Relaxed structures: Cmc21 Ag5SbS4(010) on P4mm BaTiO3(210)

1 cell of Ag5SbS4(010) on 2 of BaTiO3(210), with [100] along [001]; the film is strained by +3.7% and +3.6% in the plane and −4.4% along its normal. The learned potential PET-MAD placed the film on the substrate, for up to three pairs of terminations. DFT then relaxed up to 6 Å on each side of the interface, with the rest of the substrate held and the rest of the film rigid, and the same atoms of each slab alone.

The interface (40 Ag, 22 Ba, 66 O, 32 S, 8 Sb and 22 Ti atoms), relaxed in r2SCAN+rVV10:
190
Lattice="8.0758 0 0 0 8.891 0 0 0 57.6" pbc="T T F"
O 3.878 2.6 6.838
O 7.916 2.6 6.838
Ti 2.057 2.871 7.27
Ti 6.095 2.871 7.27
O 1.995 7.292 7.281
O 6.033 7.292 7.281
Ba 4.03 8.812 7.919
Ba 8.068 8.812 7.919
O 1.975 4.438 8.017
O 6.013 4.438 8.017
O 1.952 1.781 8.671
O 5.99 1.781 8.671
Ti 2.083 6.333 8.726
Ti 6.121 6.333 8.726
O 3.945 6.262 8.952
O 7.983 6.262 8.952
O 1.95 8.058 9.829
O 5.988 8.058 9.829
Ba 0.004 3.646 9.859
Ba 4.042 3.646 9.859
O 3.93 0.906 10.622
O 7.968 0.906 10.622
Ti 2.094 0.82 10.76
Ti 6.132 0.82 10.76
O 1.968 5.273 10.773
O 6.005 5.273 10.773
O 1.96 2.625 11.545
O 5.998 2.625 11.545
Ba 0.011 7.054 11.541
Ba 4.049 7.054 11.541
O 1.974 0 12.473
O 6.012 0 12.473
Ti 2.087 4.446 12.473
O 3.953 4.446 12.473
Ti 6.125 4.446 12.473
O 7.991 4.446 12.473
Ba 0.013 1.778 13.362
Ba 4.051 1.778 13.362
O 1.974 6.224 13.362
O 6.012 6.224 13.362
O 1.974 3.556 14.251
O 6.012 3.556 14.251
Ti 2.087 8.002 14.251
O 3.953 8.002 14.251
Ti 6.125 8.002 14.251
O 7.991 8.002 14.251
O 1.974 0.889 15.14
O 6.012 0.889 15.14
Ba 0.013 5.335 15.14
Ba 4.051 5.335 15.14
Ti 2.087 2.667 16.029
O 3.953 2.667 16.029
Ti 6.125 2.667 16.029
O 7.991 2.667 16.029
O 1.974 7.113 16.029
O 6.012 7.113 16.029
Ba 0.013 0 16.918
Ba 4.051 0 16.918
O 1.974 4.446 16.918
O 6.012 4.446 16.918
O 1.974 1.778 17.807
O 6.012 1.778 17.807
Ti 2.087 6.224 17.807
O 3.953 6.224 17.807
Ti 6.125 6.224 17.807
O 7.991 6.224 17.807
Ba 0.013 3.556 18.697
Ba 4.051 3.556 18.697
O 1.974 8.002 18.697
O 6.012 8.002 18.697
Ti 2.087 0.889 19.586
O 3.953 0.889 19.586
Ti 6.125 0.889 19.586
O 7.991 0.889 19.586
O 1.974 5.335 19.586
O 6.012 5.335 19.586
O 1.969 2.693 20.477
O 6.009 2.694 20.479
Ba 0.011 7.14 20.491
Ba 4.051 7.146 20.488
O 1.973 0.033 21.32
O 6.007 0.036 21.319
Ti 2.092 4.479 21.322
Ti 6.15 4.476 21.329
O 3.938 4.449 21.399
O 7.986 4.441 21.409
Ba -0.001 1.736 22.199
Ba 4.038 1.733 22.245
O 6.019 6.194 22.246
O 1.947 6.186 22.255
O 3.962 7.988 23.144
O 8.01 8 23.129
O 1.989 3.517 23.18
O 6.008 3.52 23.177
Ti 2.049 7.959 23.205
Ti 6.116 7.958 23.204
Ba 4.036 5.36 24.041
O 1.968 0.852 24.078
O 6.025 0.856 24.075
Ba 0.003 5.371 24.239
Ti 1.918 2.675 24.812
Ti 6.128 2.67 24.816
O 1.944 7.167 24.844
O 6.055 7.162 24.841
O 8.049 2.628 24.932
O 3.994 2.382 25.137
O 2.311 4.176 25.81
O 5.689 4.166 25.803
Ba 4.028 8.662 25.808
Ba 8.072 8.783 25.823
Sb 4.005 3.397 26.992
S 2.054 1.585 27.435
S 5.996 1.616 27.38
Ag 8.035 2.758 28.27
Ag 5.876 8.788 29.162
Ag 2.436 8.832 29.264
Ag 2.479 5.354 29.662
Ag 0.053 6.915 29.785
S 0.152 4.529 29.952
S 4.16 7.226 29.976
S 4.169 3.167 30.354
S 0.077 0.353 30.484
Ag 1.758 2.315 30.86
Ag 6.294 2.015 30.972
Ag 5.975 4.864 31.164
Ag 3.249 4.466 32.218
Sb 4.162 8.029 32.371
Ag 0.113 7.746 32.53
S 2.305 6.564 33.099
S 6.013 6.563 33.097
S 1.974 2.114 33.549
S 6.345 2.116 33.55
Sb 0.123 3.597 34.225
Ag 4.158 3.084 34.514
Ag 1.578 8.84 34.793
Ag 6.743 8.842 34.794
Ag 2.654 6.066 35.605
Ag 5.657 6.063 35.596
S 4.158 8.782 35.869
S 0.12 7.158 36.014
S 0.12 2.712 36.523
S 4.156 4.335 36.663
Ag 2.657 1.614 36.939
Ag 5.663 1.615 36.94
Ag 1.578 4.396 37.745
Ag 6.744 4.403 37.74
Ag 4.161 7.538 38.02
Sb 0.12 8.041 38.311
S 1.976 6.563 38.986
S 6.343 6.564 38.988
S 2.307 2.116 39.439
S 6.012 2.114 39.438
Sb 4.161 3.597 40.114
Ag 0.12 3.084 40.403
Ag 2.705 8.842 40.683
Ag 5.616 8.84 40.682
Ag 1.62 6.063 41.485
Ag 6.692 6.066 41.494
S 0.12 8.782 41.758
S 4.158 7.158 41.903
S 4.158 2.712 42.412
S 0.118 4.335 42.552
Ag 1.625 1.615 42.829
Ag 6.695 1.614 42.828
Ag 2.706 4.403 43.629
Ag 5.616 4.396 43.634
Ag 0.123 7.538 43.909
Sb 4.158 8.041 44.2
S 2.305 6.564 44.877
S 6.013 6.563 44.875
S 1.974 2.114 45.327
S 6.345 2.116 45.328
Ag 4.16 3.284 46.037
Sb 0.122 3.577 46.04
Ag 1.593 8.83 46.574
Ag 6.734 8.826 46.563
Ag 2.683 6.163 47.419
Ag 5.609 6.171 47.41
S 0.121 7.182 47.785
S 4.158 8.857 47.787
Ag 2.672 1.928 48.364
Ag 5.657 1.914 48.364
S 0.115 2.679 48.408
S 4.148 4.239 48.365
Ag 1.555 4.47 49.446
Ag 6.752 4.475 49.436
Ag 4.147 7.299 49.748
Sb 0.113 7.866 50.184
S 1.984 6.456 50.806
S 6.317 6.46 50.795

The strained slab of Cmc21 Ag5SbS4(010) alone (40 Ag, 32 S and 8 Sb atoms), relaxed in r2SCAN+rVV10:
80
Lattice="8.0758 0 0 0 8.891 0 0 0 38.4" pbc="T T F"
S 2.482 1.998 7.52
S 6.19 1.999 7.786
Sb 4.304 3.431 8.242
Ag 0.413 2.82 8.62
Ag 2.966 0.073 8.924
Ag 5.808 0.04 9.243
Ag 1.446 6.609 10.004
Ag 6.479 6.105 10.086
S 4.194 7.159 10.102
S 0.208 8.837 10.224
S 0.165 4.477 10.506
S 4.134 2.8 10.672
Ag 6.927 2.117 11.007
Ag 1.817 1.665 11.052
Ag 2.534 4.497 11.694
Ag 5.394 4.387 12.128
Ag 0.11 7.688 12.441
Sb 4.162 8.033 12.468
S 2.32 6.568 13.168
S 6.029 6.567 13.166
S 1.989 2.118 13.618
S 6.36 2.12 13.619
Sb 0.138 3.601 14.294
Ag 4.173 3.088 14.583
Ag 1.593 8.844 14.862
Ag 6.758 8.847 14.863
Ag 2.669 6.07 15.674
Ag 5.673 6.067 15.665
S 4.173 8.786 15.938
S 0.135 7.162 16.083
S 0.135 2.716 16.592
S 4.171 4.339 16.732
Ag 2.672 1.618 17.008
Ag 5.678 1.619 17.009
Ag 1.593 4.4 17.814
Ag 6.759 4.407 17.809
Ag 4.176 7.542 18.089
Sb 0.135 8.045 18.38
S 1.991 6.567 19.055
S 6.358 6.568 19.058
S 2.322 2.12 19.508
S 6.027 2.118 19.507
Sb 4.176 3.601 20.183
Ag 0.135 3.088 20.472
Ag 2.72 8.847 20.752
Ag 5.631 8.844 20.751
Ag 1.635 6.067 21.555
Ag 6.707 6.07 21.563
S 0.135 8.786 21.827
S 4.173 7.162 21.972
S 4.173 2.716 22.481
S 0.134 4.339 22.621
Ag 1.641 1.619 22.898
Ag 6.71 1.618 22.897
Ag 2.721 4.407 23.698
Ag 5.631 4.4 23.703
Ag 0.139 7.542 23.978
Sb 4.173 8.045 24.269
S 2.32 6.568 24.947
S 6.029 6.567 24.944
S 1.989 2.118 25.396
S 6.36 2.12 25.397
Ag 4.175 3.288 26.106
Sb 0.138 3.581 26.109
Ag 1.608 8.834 26.643
Ag 6.749 8.831 26.632
Ag 2.698 6.168 27.489
Ag 5.624 6.175 27.479
S 0.137 7.186 27.854
S 4.173 8.861 27.857
Ag 2.687 1.932 28.433
Ag 5.672 1.918 28.433
S 4.163 4.243 28.434
S 0.13 2.683 28.477
Ag 1.57 4.474 29.515
Ag 6.768 4.479 29.505
Ag 4.162 7.303 29.818
Sb 0.128 7.87 30.253
S 1.999 6.46 30.875
S 6.332 6.464 30.865

The interface (40 Ag, 22 Ba, 66 O, 32 S, 8 Sb and 22 Ti atoms), relaxed in r2SCAN+rVV10:
190
Lattice="8.0758 0 0 0 8.891 0 0 0 57.6" pbc="T T F"
O 1.963 1.147 7.213
O 6.001 1.147 7.213
Ba 4.011 5.435 7.345
Ba 8.049 5.435 7.345
O 3.969 2.899 8.001
O 8.007 2.899 8.001
O 1.975 7.042 8.067
O 6.013 7.042 8.067
Ti 2.055 2.573 8.19
Ti 6.093 2.573 8.19
Ba 0.012 0.02 8.645
Ba 4.05 0.02 8.645
O 1.955 4.552 8.8
O 5.993 4.552 8.8
Ti 2.047 6.312 9.776
O 3.962 6.265 9.808
Ti 6.085 6.312 9.776
O 8 6.265 9.808
O 1.974 1.81 9.852
O 6.012 1.81 9.852
Ba 0.009 3.605 10.747
Ba 4.047 3.605 10.747
O 1.954 8.04 10.694
O 5.992 8.04 10.694
Ti 2.115 0.859 11.613
O 3.939 0.886 11.574
Ti 6.153 0.859 11.613
O 7.977 0.886 11.574
O 1.971 5.321 11.614
O 6.009 5.321 11.614
O 1.974 2.667 12.483
O 6.012 2.667 12.483
Ba 0.013 7.113 12.483
Ba 4.051 7.113 12.483
O 1.974 0 13.373
O 6.012 0 13.373
Ti 2.087 4.446 13.373
O 3.953 4.446 13.373
Ti 6.125 4.446 13.373
O 7.991 4.446 13.373
Ba 0.013 1.778 14.262
Ba 4.051 1.778 14.262
O 1.974 6.224 14.262
O 6.012 6.224 14.262
O 1.974 3.556 15.151
O 6.012 3.556 15.151
Ti 2.087 8.002 15.151
O 3.953 8.002 15.151
Ti 6.125 8.002 15.151
O 7.991 8.002 15.151
O 1.974 0.889 16.04
O 6.012 0.889 16.04
Ba 0.013 5.335 16.04
Ba 4.051 5.335 16.04
Ti 2.087 2.667 16.929
O 3.953 2.667 16.929
Ti 6.125 2.667 16.929
O 7.991 2.667 16.929
O 1.974 7.113 16.929
O 6.012 7.113 16.929
Ba 0.013 0 17.818
Ba 4.051 0 17.818
O 1.974 4.446 17.818
O 6.012 4.446 17.818
O 1.974 1.778 18.707
O 6.012 1.778 18.707
Ti 2.087 6.224 18.707
O 3.953 6.224 18.707
Ti 6.125 6.224 18.707
O 7.991 6.224 18.707
Ba 0.013 3.556 19.596
Ba 4.051 3.556 19.596
O 1.974 8.002 19.596
O 6.012 8.002 19.596
Ti 2.087 0.889 20.485
O 3.953 0.889 20.485
Ti 6.125 0.889 20.485
O 7.991 0.889 20.485
O 1.974 5.335 20.485
O 6.012 5.335 20.485
O 1.968 2.706 21.401
O 6.004 2.708 21.398
Ba 0.013 7.166 21.412
Ba 4.049 7.161 21.416
O 6.008 0.045 22.197
O 1.97 0.05 22.204
Ti 2.102 4.508 22.209
Ti 6.136 4.503 22.204
O 3.938 4.443 22.32
O 7.975 4.445 22.312
Ba 0.007 1.698 23.116
Ba 4.035 1.681 23.054
O 1.952 6.175 23.17
O 5.988 6.179 23.172
O 3.928 7.95 24.016
O 7.979 7.966 24.007
O 6.023 3.564 24.142
O 1.962 3.559 24.165
Ti 2.092 7.934 24.228
Ti 6.145 7.929 24.216
O 1.969 0.887 24.931
O 5.981 0.888 24.884
Ba 8.072 5.39 25.021
Ba 4.042 5.445 25.073
Ti 2.154 2.524 25.6
Ti 5.968 2.521 25.575
O 4.001 2.651 25.803
O 1.974 7.024 25.767
O 6.048 7.04 25.766
O 7.951 2.573 25.964
S 1.847 4.14 27.526
S 6.085 4.177 27.543
Ag 1.78 6.837 28.002
Ag 6.255 6.833 28.005
Sb 7.994 2.714 28.128
Ag 3.97 3.596 28.743
Ag 2.152 0.377 29.512
Ag 5.821 0.377 29.511
S 3.99 6.681 29.503
S 8.027 8.041 29.509
S 3.986 1.763 30.331
S 8.028 3.941 30.417
Ag 2.368 5.101 30.625
Ag 5.603 5.081 30.618
Ag 1.366 2.189 31.595
Ag 6.605 2.189 31.598
Ag 3.982 7.855 31.735
Sb 8.021 7.35 31.977
S 1.799 8.832 32.684
S 6.166 8.831 32.687
S 2.131 4.388 33.137
S 5.836 4.391 33.137
Sb 3.984 2.907 33.812
Ag 8.02 3.42 34.101
Ag 2.529 6.553 34.381
Ag 5.439 6.555 34.38
Ag 1.443 0.441 35.184
Ag 6.516 0.438 35.192
S 8.02 6.613 35.456
S 3.981 8.237 35.602
S 3.981 3.792 36.111
S 8.018 2.169 36.25
Ag 1.449 4.889 36.527
Ag 6.518 4.89 36.526
Ag 2.53 2.101 37.327
Ag 5.439 2.109 37.332
Ag 8.023 7.857 37.607
Sb 3.982 7.354 37.898
S 2.128 8.831 38.576
S 5.837 8.832 38.573
S 1.798 4.391 39.026
S 6.168 4.388 39.026
Sb 8.022 2.907 39.701
Ag 3.982 3.42 39.99
Ag 1.401 6.555 40.269
Ag 6.566 6.553 40.27
Ag 2.478 0.438 41.081
Ag 5.481 0.441 41.073
S 3.982 6.613 41.346
S 8.019 8.237 41.491
S 8.019 3.792 42
S 3.98 2.169 42.139
Ag 2.48 4.89 42.415
Ag 5.487 4.889 42.416
Ag 1.401 2.109 43.221
Ag 6.567 2.101 43.216
Ag 3.985 7.857 43.496
Sb 8.019 7.354 43.787
S 1.799 8.832 44.462
S 6.166 8.831 44.465
S 2.131 4.388 44.915
S 5.836 4.391 44.915
Sb 3.984 2.927 45.627
Ag 8.021 3.221 45.624
Ag 2.519 6.569 46.15
Ag 5.455 6.565 46.161
Ag 1.395 0.333 46.997
Ag 6.544 0.341 47.007
S 8.019 6.538 47.375
S 3.983 8.213 47.372
S 8.01 2.266 47.952
S 3.977 3.825 47.995
Ag 1.443 4.591 47.951
Ag 6.534 4.577 47.951
Ag 2.538 2.029 49.023
Ag 5.416 2.034 49.033
Ag 8.009 8.096 49.336
Sb 3.974 7.529 49.771
S 2.102 0.044 50.383
S 5.845 0.048 50.393
